LiZrNO (Pmmn)

LiZrNO was modelled from LiTiNO (Pmmn; itself a constructed crystal) by replacing Ti by Zr.

Structure relaxed by HSE06 in the program VASP. Also run on that structure: SCAN (VASP). Relaxed separately: r2SCAN (VASP) and the machine-learned potential SevenNet-l3i5.

Computing times, on virtual CPUs of a shared Intel Xeon server
Method | k-points | One run
HSE06 (VASP) | 5×4×3 | 4.8 min on 16 CPUs
r2SCAN (VASP) | 8×6×4 | 2.1 min on 1 CPU
SCAN (VASP) | 8×6×4 | 4.2 min on 1 CPU
TASK (VASP) | 8×6×4 | 2.5 min on 1 CPU
TPSSh (VASP) | 5×3×2 | 4.6 min on 2 CPUs
HSE06+BSE (VASP) | 11×8×6 | 1.7 h on 16 CPUs
SevenNet-l3i5 | n/a | under 1 s on 1 CPU
One run is the wall time to compute the 8-atom cell from scratch, at fixed geometry with those k-points, plus any analysis of its bands, orbitals and charges, which differs between methods. Semilocal runs correct the energies, forces and stresses of HSE06 (VASP) for a coarse k-mesh, and a single run's time leaves them out. The time of a method with +BSE in its name includes its semilocal bands and screening, but not the run whose gap it borrows.

A machine-learned potential finds that this structure, once disturbed, distorts and gains at least 18 meV per atom. The HSE06 k-mesh is coarse, which can put its gap about 0.05 eV off.

Orthorhombic, Pmmn (No. 59, origin choice 1), with a = 3.210 Å, b = 4.299 Å, c = 6.297 Å
Li 2a (0, 0, 0.116)
N 2b (1/2, 0, 0.402)
O 2b (0, 1/2, 0.135)
Zr 2a (0, 0, 0.644)

Li has 2 N at 2.41 and 4 O at 2.15 to 2.25 Å; Zr has 4 N at 2.17 to 2.21 and 2 O at 2.12 Å.

Property | HSE06 | r2SCAN | SevenNet-l3i5 | SCAN
Band gap (eV) | 2.93 | 2.13 | n/a | 2.16
Formation energy (eV/atom) | −2.247 | −2.372 | −2.060 | n/a
Volume per atom (Å³) | 10.86 | 10.92 | 11.23 | n/a
Harmonic-mean electron mass (m_e) | n/a | 0.714 | n/a | 0.715
Highest TO phonon at Γ (cm⁻¹) | n/a | n/a | 563 | n/a

In HSE06 the gap is direct; the valence edge is mainly N p; the conduction edge is mainly Zr d. Excitons were added by the Bethe-Salpeter equation (HSE06+BSE, in VASP), on r2SCAN bands moved rigidly to the gap of HSE06. The equation's k-mesh and limited bands can put its refractive index 5% off, or 10% near the absorption edge. HSE06's gap is often 1 to 3 eV too narrow in a wide-gap crystal, and about 1 eV in a thin film, which puts the excitons too low by as much, and an index up to 15% too high. In HSE06+BSE, the mean refractive index at 589 nm is 2.61.

At 0 K, PBEsol in the program VASP finds it unstable against strain.